Relaxed structures: Cu3AlTe4

One point defect at a time was put into Cu3AlTe4: Al vacancy; Cu vacancy (site 1 of 2). The perfect cell has 32 atoms. Its lattice was held, and the atoms relaxed.

A neutral Al vacancy in Cu3AlTe4 (I-42m), 32-atom cell, relaxed in r2SCAN:
{"group": "I-4m2", "cell": {"a": 8.356, "c": 23.98}, "sites": [["Al", "2a", 0, 0, 0], ["Al", "2c", 0, 0.5, 0.25], ["Al", "2d", 0, 0.5, 0.75], ["Cu", "4e", 0, 0, 0.2486], ["Cu", "4f", 0, 0.5, 0.0024], ["Cu", "16j", 0.2439, 0.2494, 0.3761], ["Te", "8i", 0, 0.2425, 0.6863], ["Te", "8i", 0, 0.2456, 0.1846], ["Te", "8i", 0, 0.2557, 0.4377], ["Te", "8i", 0, 0.2575, 0.936]]}

A neutral Al vacancy in Cu3AlTe4 (I-42m), 32-atom cell, relaxed in PBEsol:
{"group": "I-4m2", "cell": {"a": 8.29, "c": 23.755}, "sites": [["Al", "2a", 0, 0, 0], ["Al", "2c", 0, 0.5, 0.25], ["Al", "2d", 0, 0.5, 0.75], ["Cu", "4e", 0, 0, 0.247], ["Cu", "4f", 0, 0.5, 0.0035], ["Cu", "16j", 0.2416, 0.2477, 0.3772], ["Te", "8i", 0, 0.2389, 0.6861], ["Te", "8i", 0, 0.2438, 0.4413], ["Te", "8i", 0, 0.2453, 0.1827], ["Te", "8i", 0, 0.2603, 0.9358]]}

A neutral Cu vacancy (site 1 of 2) in Cu3AlTe4 (I-42m), 32-atom cell, relaxed in r2SCAN:
{"group": "I-4m2", "cell": {"a": 8.356, "c": 23.98}, "sites": [["Al", "4e", 0, 0, 0.2489], ["Al", "4f", 0, 0.5, 0.0023], ["Cu", "2a", 0, 0, 0], ["Cu", "2c", 0, 0.5, 0.25], ["Cu", "2d", 0, 0.5, 0.75], ["Cu", "16j", 0.2452, 0.2489, 0.3765], ["Te", "8i", 0, 0.2359, 0.439], ["Te", "8i", 0, 0.2448, 0.9362], ["Te", "8i", 0, 0.2557, 0.6862], ["Te", "8i", 0, 0.2584, 0.1849]]}

A neutral Cu vacancy (site 1 of 2) in Cu3AlTe4 (I-42m), 32-atom cell, relaxed in PBEsol:
{"group": "I-4m2", "cell": {"a": 8.29, "c": 23.755}, "sites": [["Al", "4e", 0, 0, 0.2481], ["Al", "4f", 0, 0.5, 0.003], ["Cu", "2a", 0, 0, 0], ["Cu", "2c", 0, 0.5, 0.25], ["Cu", "2d", 0, 0.5, 0.75], ["Cu", "16j", 0.2439, 0.2482, 0.377], ["Te", "8i", 0, 0.2279, 0.4405], ["Te", "8i", 0, 0.2436, 0.9358], ["Te", "8i", 0, 0.2568, 0.6857], ["Te", "8i", 0, 0.2612, 0.1837]]}
